Relaxed structures: amorphous As30Sn6Se48Te16

A learned potential made each cell by melting and quenching, and DFT then relaxed it at 0 K.

A cell of the glass, with its volume free (30 As, 48 Se, 6 Sn and 16 Te atoms), relaxed in r2SCAN+rVV10:
100
Lattice="14.6073 0 0 0 14.6073 0 0 0 14.6073" pbc="T T T"
As 2.89 9.914 0.171
Te 1.258 13.156 0.522
Te 4.106 4.688 0.719
Se 0.67 10.667 0.807
Se 7.523 13.155 0.755
Se 10.757 1.92 0.965
As 13.398 5.231 1.113
Se 12.913 7.606 1.148
As 7.229 0.891 1.375
As 7.308 5.586 1.404
Se 9.487 6.5 1.546
Sn 6.38 9.443 1.597
Te 12.105 12.849 1.999
Se 1.57 2.297 2.436
Se 3.867 9.967 2.352
Te 3.21 13.536 2.408
As 3.838 6.294 2.735
Se 0.466 5.629 2.79
Te 9.971 11.268 2.776
Se 7.443 3.766 3.047
Se 6.204 7.076 3.048
As 10.039 1.559 3.241
Te 12.252 0.247 3.871
As 1.68 0.371 3.914
As 9.44 6.979 3.927
As 0.273 3.559 3.983
Te 0.023 11.485 4.116
Se 10.917 3.469 4.445
Te 4.198 4.274 4.416
Se 11.737 6.662 4.378
Se 5.601 0.072 4.511
As 12.577 9.047 4.681
As 8.821 4.659 4.784
Se 6.673 10.237 4.93
Se 10.716 10.518 5.082
As 3.601 1.255 5.291
Te 2.17 10.125 5.365
Se 1.956 4.371 5.604
As 8.03 12.075 5.837
Te 14.208 12.969 6.487
As 6.15 13.533 6.544
As 14.491 7.053 6.601
Se 9.494 0.373 6.738
Se 6.364 2.523 7.027
Se 6.272 6.429 7.143
Se 9.449 7.875 7.183
Sn 7.036 8.995 7.217
Se 13.178 5.161 7.316
Te 12.96 9.081 7.286
Se 2.968 0.268 7.366
As 8.502 5.739 7.599
As 3.665 12.559 7.587
Se 13.047 1.58 7.806
Te 1.243 11.185 7.818
As 7.444 0.581 7.925
Se 4.48 9.537 7.874
Sn 10.544 2.544 8.03
Se 8.02 11.294 8.117
Se 1.559 7.183 8.311
Se 3.972 4.703 8.75
As 6.162 3.712 9.147
Se 11.23 12.51 9.1
As 14.105 4.171 9.407
Se 2.522 3.028 9.492
Se 0.574 13.843 9.683
As 4.379 8.166 9.844
Sn 12.679 14.575 9.793
Sn 11.508 6.707 9.871
Se 3.985 13.279 9.887
Se 8.922 5.52 10.105
As 9.299 13.661 10.113
Se 6.742 8.698 10.272
Te 0.341 6.542 10.468
Se 10.038 9.357 10.53
Se 10.429 1.199 10.586
Se 12.07 4.096 10.636
Se 5.655 2.109 10.869
Se 13.901 10.416 10.855
As 5.041 11.427 10.98
Se 3.255 9.809 11.24
As 3.59 3.212 11.605
As 7.507 6.837 11.598
As 0.408 12.417 11.643
Sn 11.551 11.275 11.674
Se 9.412 12.688 12.299
Se 13.032 13.579 12.439
Te 14.455 2.561 12.516
As 9.247 8.412 12.576
Se 10.933 6.664 12.723
Te 2.292 1.337 13.014
Se 4.705 12.387 13.18
As 6.591 13.883 13.242
As 12.806 8.227 13.445
Te 0.296 5.118 13.492
As 3.938 6.633 13.497
Se 5.675 8.226 13.871
Se 11.603 10.18 14.094
Se 5.451 1.138 14.363
Se 8.658 2.149 14.493
Se 2.016 7.661 14.565

A cell of the glass, with its volume free (30 As, 48 Se, 6 Sn and 16 Te atoms), relaxed in r2SCAN+rVV10:
100
Lattice="14.4624 0 0 0 14.4624 0 0 0 14.4624" pbc="T T T"
As 0.209 4.705 0.042
As 13.573 8.65 0.007
Se 13.653 2.453 0.102
Se 1.305 7.697 0.457
Se 5.015 8.386 0.686
Se 12.612 5.656 0.917
Se 6.659 5.105 0.968
Te 2 10.798 1.18
Te 12.819 12.402 1.205
As 11.131 10.424 1.53
As 11.948 3.459 1.591
As 1.681 13.341 1.734
Se 5.083 1.821 1.793
Sn 7.897 7.333 1.87
Se 9.112 1.996 2.116
Se 3.437 5.696 2.259
Se 12.773 8.837 2.303
As 5.191 13.895 2.335
As 8.357 14.229 2.616
As 1.419 6.856 2.765
As 2.44 3.511 2.912
Se 9.802 5.508 3.065
Sn 4.756 9.738 3.082
Se 7.954 10.796 3.105
Te 14.243 1.096 3.187
Se 3.244 13.44 3.624
Se 10.449 13.635 3.65
Se 13.241 3.414 3.681
As 8.408 3.705 3.755
As 10.281 11.222 3.787
Se 4.455 2.679 3.882
Se 2.375 8.651 4.15
Se 6.216 7.775 4.317
Te 6.559 14.312 4.573
As 8.078 9.171 4.917
Se 1.461 4.312 4.982
Te 11.669 8.506 5.216
Se 0.402 12.449 5.346
As 0.726 0.427 5.57
Se 9.836 2.935 5.603
Se 12.853 6.297 5.578
Se 12.59 12.153 5.901
Te 4.845 10.9 6.416
Sn 10.817 5.072 6.638
Te 4.91 5.445 6.668
Sn 2.677 7.462 6.705
Se 7.31 10.522 6.787
As 2.83 3.775 6.891
Te 13.164 1.28 6.968
Se 8.614 13.978 6.998
Se 9.189 7.009 7.137
As 12.413 10.099 7.298
Se 0.633 8.941 7.395
Se 10.181 10.801 7.731
As 6.593 0.385 8.032
Se 1.445 5.386 7.982
Se 4.237 9.127 8.148
As 9.902 1.178 8.2
Se 2.605 12.779 8.425
Se 14.22 0.097 9.004
Se 11.465 4.145 8.997
Sn 1.651 10.506 9.15
Se 7.858 2.126 9.173
Se 12.393 7.622 9.22
As 8.737 6.189 9.35
Te 5.035 5.697 9.62
Se 6.369 13.026 9.594
Te 3.784 1.42 9.671
Se 10.686 14.001 9.815
Se 13.667 11.156 9.964
Se 8.03 8.347 10.274
Sn 9.452 10.993 10.341
As 4.063 13.333 10.292
As 11.007 6.053 10.394
As 2.798 4.728 10.532
As 12.481 0.969 10.567
As 13.15 9.086 11.082
Te 1.559 1.289 11.296
Se 1.644 6.704 11.354
Te 4.832 9.909 11.527
Se 2.275 10.155 11.633
As 6.126 3.127 11.697
Se 8.03 4.646 11.94
Te 14.115 5.29 12.005
As 8.584 0.566 12.051
Se 11.174 9.933 12.096
Se 13.171 13.948 12.333
Te 10.49 2.343 12.582
As 7.506 7.732 12.608
Te 4.429 4.931 12.713
Se 7.776 10.06 13.349
Se 6.702 1.494 13.388
Se 2.753 1.734 13.558
Se 9.58 6.999 13.694
Se 9.567 13.454 13.652
As 11.577 0.361 13.979
As 5.468 10.464 14.04
As 14.366 11.011 14.05
Te 3.124 13.709 14.092
As 8.722 4.723 14.285

A cell of the glass, with its volume free (30 As, 48 Se, 6 Sn and 16 Te atoms), relaxed in r2SCAN+rVV10:
100
Lattice="14.4328 0 0 0 14.4328 0 0 0 14.4328" pbc="T T T"
Se 10.869 2.545 0.223
Se 11.185 10.327 0.216
As 1.927 5.168 0.288
Se 7.19 9.367 0.366
Se 14.249 12.605 0.495
As 8.399 13.787 0.467
As 10.089 6.937 0.578
Sn 1.456 10.511 0.964
As 8.856 3.588 1.083
Sn 8.882 11.234 1.054
As 13.458 7.473 1.182
Te 3.521 8.246 1.749
As 12.311 11.944 1.733
Se 6.328 13.449 1.722
Se 3.523 4.035 1.788
Se 0.571 5.888 2.199
Te 5.081 10.575 2.154
Se 9.573 0.351 2.345
Se 10.943 5.552 2.357
Se 2.959 13.947 2.735
Se 13.277 10.105 2.998
Se 13.914 0.759 3.112
Te 5.89 5.998 3.146
Se 5.988 2.185 3.469
Te 2.678 11.485 3.499
Se 8.931 10.964 3.593
Se 11.453 2.903 3.896
Sn 8.003 13.378 3.852
As 7.197 4.005 4.273
As 1.426 0.236 4.449
Te 2.27 8.058 4.392
As 2.631 2.412 4.687
Se 6.967 7.745 4.668
As 12.328 0.923 4.929
Te 10.08 6.304 4.944
Te 12.77 6.823 5.315
Te 13.486 11.264 5.285
Te 0.592 3.906 5.458
Se 5.803 13.275 5.489
As 10.108 3.586 5.724
As 4.366 5.475 6.109
As 5.857 1.419 6.189
Se 3.778 9.153 6.166
Se 9.247 13.914 6.159
Te 11.125 10.296 6.262
Se 6.398 4.271 6.683
As 5.563 7.588 6.655
Se 3.526 1.582 6.77
As 13.621 2.111 6.763
Se 7.54 10.312 6.855
As 7.417 12.827 7.274
Se 11.73 3.345 7.519
As 1.369 6.556 7.463
As 12.09 8.138 7.534
Se 0.835 13.819 7.636
Se 2.11 11.874 7.848
Te 9.828 6.923 7.904
Se 3.409 5.571 8.353
As 8.37 2.151 8.512
Se 6.314 0.838 8.593
Se 1.202 8.679 8.704
Se 14.073 5.587 8.841
As 4.238 12.693 8.783
Te 13.047 13.844 9.035
As 12.645 11.212 9.144
As 7.346 10.737 9.218
Se 10.266 11.449 9.333
Se 4.939 10.476 9.596
Se 9.803 0.599 9.673
As 3.766 2.69 10.346
As 14.222 7.532 10.29
Se 1.398 2.164 10.502
Se 7.953 3.459 10.469
Se 3.17 13.657 10.678
Te 7.61 8.498 10.851
As 3.318 8.251 11.358
Se 13.049 10.779 11.533
As 4.835 0.741 11.553
Se 12.753 2.199 11.56
Se 2.064 10.37 11.643
As 9.109 1.688 11.732
Se 1.557 6.621 11.672
Se 9.909 8.64 11.826
As 0.165 3.759 11.852
Te 4.351 4.574 12.018
Sn 10.39 11.371 11.956
Sn 13.721 13.445 12.179
Se 7.782 12.089 12.285
As 10.84 3.407 12.395
As 6.297 10.2 12.659
Se 11.094 13.76 12.756
Se 4.489 7.875 13.381
Te 3.256 11.61 13.504
Te 12.252 6.297 13.593
Se 3.734 0.731 13.703
Se 8.493 5.42 13.997
Se 0.228 8.716 13.987
Se 0.707 3.176 14.136
Se 7.291 2.232 14.17
Sn 4.819 2.985 14.255

A cell of the glass, with its volume free (30 As, 48 Se, 6 Sn and 16 Te atoms), relaxed in r2SCAN+rVV10:
100
Lattice="14.4626 0 0 0 14.4626 0 0 0 14.4626" pbc="T T T"
Sn 9.136 2.137 0.039
As 10.125 6.526 0.174
Se 8.052 7.8 0.173
Se 4.008 1.597 0.414
Se 1.624 10.885 0.611
Se 7.086 11.102 0.599
Sn 5.789 13.901 0.586
Se 0.527 0.075 1.02
Se 8.626 4.52 1.507
Se 13.202 8.222 1.605
As 3.802 10.634 1.673
Se 11.718 2.611 1.883
Se 10.154 10.171 1.964
Se 7.632 0.902 2.063
Se 13.02 11.774 2.285
As 0.88 12.483 2.288
As 3.274 3.937 2.44
As 5.745 5.909 2.447
Se 4.123 12.869 2.44
As 13.302 6.072 2.67
As 7.864 10.218 2.708
As 9.215 13.616 2.718
Se 3.417 6.375 3.011
Se 5.613 3.562 3.072
As 10.137 3.861 3.26
As 13.824 9.784 3.406
As 12.205 0.811 3.521
Se 11.145 5.996 3.747
Se 1.889 2.924 4.114
Te 3.021 9.865 4.071
Se 7.835 12.206 4.12
Se 10.001 0.561 4.529
Se 0.183 6.918 4.506
Se 5.525 14.434 4.715
As 6.113 8.171 4.828
Se 8.507 7.858 5.098
Se 13.084 2.224 5.215
Sn 3.385 1.218 5.326
Se 1.608 13.805 5.341
Te 12.052 9.4 5.37
Te 10.908 11.873 5.464
As 7.998 5.54 5.67
As 3.041 11.896 5.858
Se 5.714 6.107 6.089
Se 13.167 13.027 6.146
As 14.218 5.318 6.312
As 6.708 1.331 6.368
Se 5.795 9.921 6.49
Se 1.354 10.421 6.781
As 12.444 0.663 7.056
Se 4.745 2.55 7.111
As 10.921 4.33 7.325
Se 12.315 6.301 7.466
Te 1.754 6.518 7.49
Se 8.815 5.304 7.966
As 7.088 8.687 8.101
Se 7 14.12 8.123
Se 10.366 8.817 8.38
Se 14.366 0.945 8.46
As 8.713 10.563 8.562
Se 2.417 4.347 8.702
Se 3.297 13.779 8.808
As 1.896 10.331 9.124
Te 13.948 3.369 9.295
Se 12.295 9.905 9.253
As 4.058 11.568 9.267
Se 10.822 13.483 9.411
As 5.255 0.543 9.508
Se 11.346 3.396 9.563
Se 0.405 12.115 9.779
Te 5.668 4.955 9.92
Se 5.621 8.862 9.991
Se 8.358 2.336 10.665
As 3.193 5.528 10.758
Sn 11.026 11.412 10.931
Se 8.597 10.574 10.993
Te 7.054 7.013 11.139
As 11.247 6.93 11.234
Sn 10.17 0.616 11.275
As 13.618 5.904 11.412
Te 3.643 11.244 11.86
Te 5.786 13.833 11.875
Se 1.785 0.314 12.002
As 1.226 12.398 12.041
Se 2.816 3.64 12.139
Te 0.498 8.13 12.065
Te 6.6 2.007 12.537
Te 9.747 5.086 12.465
Te 12.48 1.238 12.668
Se 12.368 11.592 13.107
Se 11.416 8.259 13.205
Te 4.423 7.37 13.271
Se 9.308 13.637 13.282
Se 13.341 4.843 13.492
As 11.613 13.654 14.118
As 9.163 9.89 14.201
As 2.593 14.235 14.22
Sn 1.347 4.258 14.285
Te 5.341 5.071 14.41
Te 1.797 7.275 14.379

A cell of the glass, with its volume free (30 As, 48 Se, 6 Sn and 16 Te atoms), relaxed in r2SCAN+rVV10:
100
Lattice="14.5384 0 0 0 14.5384 0 0 0 14.5384" pbc="T T T"
Se 13.066 2.949 0.007
Se 5.234 7.832 -0.001
Se 5.817 5.521 0.059
Se 13.502 13.228 0.157
Se 8.628 7.061 0.524
Te 7.508 2.93 0.749
Se 11.523 9.448 0.845
Se 10.294 13.409 0.786
Se 2.534 13.886 0.934
As 0.357 0.379 1.156
As 9.157 9.257 1.349
Te 6.269 0.598 1.494
Se 5.033 11.287 1.659
As 3.167 9.737 1.9
Se 2.64 3.133 2.017
Se 14.202 5.599 2.167
Se 10.596 4.424 2.346
As 8.741 13.066 2.556
As 8.702 6.041 2.739
Te 1.143 11.242 2.714
Se 11.977 0.612 3.09
As 1.862 5.209 3.152
As 14.438 8.925 3.192
As 13.613 3.574 3.356
As 9.684 0.706 3.509
Se 5.42 7.246 3.557
Se 9.722 7.914 3.698
As 5.646 12.157 3.817
Se 10.04 11.437 4.035
Sn 13.021 12.796 3.96
Se 4.033 13.931 4.132
As 11.709 4.823 4.379
Se 1.604 8.01 4.67
Se 6.555 8.892 4.795
Se 0.655 14.358 4.848
Se 7.096 2.195 4.872
Se 0.833 4.041 5.006
Se 13.01 9.386 5.125
Te 4.911 5.314 5.187
Te 4.618 10.435 5.476
As 8.551 12.046 5.822
Sn 5.25 0.775 5.929
As 13.666 1.212 5.947
Te 9.543 0.033 6.134
Se 10.908 3.09 6.08
Se 3.357 2.276 6.615
Te 7.933 6.284 6.645
As 0.322 8.804 6.586
Sn 8.461 3.567 6.71
Te 10.51 7.259 6.663
Te 12.095 13.622 6.733
Se 0.867 11.173 6.837
Te 3.079 6.204 7.082
As 2.231 0.359 7.579
Se 9.623 11.219 7.814
Se 5.896 13.708 7.806
Se 13.412 5.736 7.912
Se 0.243 1.598 8.067
Se 4.492 7.87 8.41
Te 2.731 10.848 8.506
As 7.591 10.154 8.605
Se 8.09 2.504 9.045
As 11.557 6.753 9.074
Se 12.403 9.034 9.141
As 5.675 2.756 9.18
As 5.933 6.313 9.552
As 5.313 0.395 9.828
Te 0.627 5.86 9.776
Se 2.918 0.573 9.916
Se 8.801 8.615 10.021
Se 6.811 11.511 10.492
Sn 14.402 8.445 10.624
Se 1.486 10.466 10.707
Se 14.031 13.773 10.846
Se 13.204 2.838 10.912
Se 5.346 9.719 10.934
Se 4.185 5.484 10.982
Te 9.227 13.891 10.971
As 6.927 7.843 11.294
As 5.656 3.664 11.583
Te 9.533 4.037 12.082
Se 11.678 11.293 12.106
As 7.742 1.104 12.22
As 13.077 0.876 12.398
Se 3.85 2.508 12.696
As 13.44 4.453 12.701
As 0.118 12.352 12.728
Te 2.372 13.752 12.942
Se 11.289 5.588 12.975
As 11.379 9.071 13.002
As 3.336 7.903 13.086
Se 13.72 8.358 13.102
Sn 9.477 12.14 13.2
As 0.512 1.73 13.648
Se 8.139 10.035 13.594
Te 6.518 13.789 13.602
As 9.481 2 13.791
Se 1.843 6.271 14.15
Se 2.625 9.98 14.102
Sn 3.511 4.343 14.49

A cell of the glass, with its volume free (30 As, 48 Se, 6 Sn and 16 Te atoms), relaxed in r2SCAN+rVV10:
100
Lattice="14.4382 0 0 0 14.4382 0 0 0 14.4382" pbc="T T T"
As 12.169 2.659 0.277
Se 13.316 0.539 0.368
As 4.886 2.057 0.421
Se 8.181 6.911 0.361
Te 6.888 10.211 0.443
As 1.2 11.018 0.391
Te 7.197 3.281 0.488
Se 0.134 4.117 0.53
As 6.136 5.686 0.549
Te 1.998 13.53 0.509
Te 6.457 12.931 1.308
Se 5.048 9.012 1.633
Se 11.809 9.829 1.821
As 12.637 12.069 1.957
As 9.899 4.347 2.201
Te 4.081 12.817 2.497
Se 11.706 2.838 2.68
As 8.396 7.388 2.76
Te 3.963 2.031 2.875
Se 10.635 6.551 2.935
As 9.731 10.629 2.894
Se 10.658 12.892 3.045
Te 0.748 8.244 3.134
Sn 0.392 3.857 3.214
Te 3.18 4.652 3.326
Te 0.182 0.822 3.683
Se 6.991 5.596 3.674
Se 7.955 1.744 3.822
Te 0.178 12.117 3.888
Se 13.872 6.232 3.985
As 8.717 3.98 4.37
As 5.549 11.02 4.69
Se 7.703 12.12 4.776
Se 2.565 8.206 4.939
Se 10.347 9.678 5.015
Te 9.88 1.05 5.348
Se 6.473 8.896 5.403
Se 12.303 4.238 5.813
Se 2.676 2.13 6.058
Te 13.369 0.949 6.175
As 2.172 4.45 6.298
As 8.349 10.255 6.259
Te 9.035 6.921 6.444
As 14.275 12.913 6.462
Se 4.43 5.271 6.628
Se 3.727 13.546 6.699
As 1.13 7.712 6.825
Se 4.542 11.341 6.874
Se 6.652 1.595 7.076
Te 11.649 6.22 7.095
Se 12.127 12.271 7.217
Se 0.478 9.998 7.394
As 7.385 5.267 7.702
As 8.806 0.917 7.846
As 12.564 9.984 7.996
Se 8.294 12.937 8.041
As 1.844 1.768 8.324
As 5.327 0.029 8.385
Se 2.985 8.061 8.352
Se 1.371 4.106 8.66
As 4.034 5.869 8.906
Se 8.764 3.947 9.041
Se 6.278 6.901 9.131
Se 12.338 2.817 9.311
Se 4.03 1.808 9.391
Sn 11.037 5.079 9.829
Se 13.335 6.692 10.031
Se 9.962 7.771 10.004
Se 7.462 10.446 10.008
Se 4.004 10.558 10.116
As 9.251 12.044 10.069
Se 1.21 12.882 10.111
As 3.603 12.865 10.233
Se 12.833 10.697 10.262
Sn 1.563 9.306 10.678
Se 12.275 14.142 11.205
Te 6.636 0.611 11.526
Sn 11.861 8.66 11.513
As 8.306 8.792 11.544
As 12.166 2.123 11.577
Se 1.172 2.034 11.883
As 9.725 2.391 11.909
Se 1.988 6.745 11.907
Se 4.566 4 11.954
Se 8.496 13.369 12.006
As 14.236 5.933 12.163
Sn 0.315 13.952 12.336
Se 10.408 4.672 12.394
Se 5.054 7.906 12.35
As 6.168 5.738 12.488
Te 4.5 13.664 12.635
Se 9.941 9.998 12.837
Se 2.943 10.283 13.285
Se 13.919 11.454 13.262
Se 13.036 7.607 13.518
Sn 11.216 13.478 13.711
As 3.549 3.985 14.117
Se 9.9 1.44 14.16
As 1.639 2.386 14.16
As 3.547 8.129 14.229
